Relaxed crystal structures

PtSe (P4/mbm), relaxed in r2SCAN:
{"group": "P4/mbm", "cell": {"a": 6.656, "c": 3.727}, "sites": [["Pt", "2a", 0, 0, 0], ["Pt", "2c", 0, 0.5, 0.5], ["Se", "4g", 0.1666, 0.6666, 0]]}

PtSe (R-3), relaxed in r2SCAN:
{"group": "R-3", "cell": {"a": 9.516, "c": 8.992}, "sites": [["Pt", "18f", 0.1573, 0.9656, 0.1276], ["Se", "18f", 0.2366, 0.1825, 0.3153]]}

NiPt3S4 (Cmmm), relaxed in r2SCAN:
{"group": "Cmmm", "cell": {"a": 6.978, "b": 6.798, "c": 6.037}, "sites": [["Ni", "2a", 0, 0, 0], ["Pt", "2b", 0.5, 0, 0], ["Pt", "4f", 0.25, 0.25, 0.5], ["S", "8n", 0, 0.2397, 0.246]]}
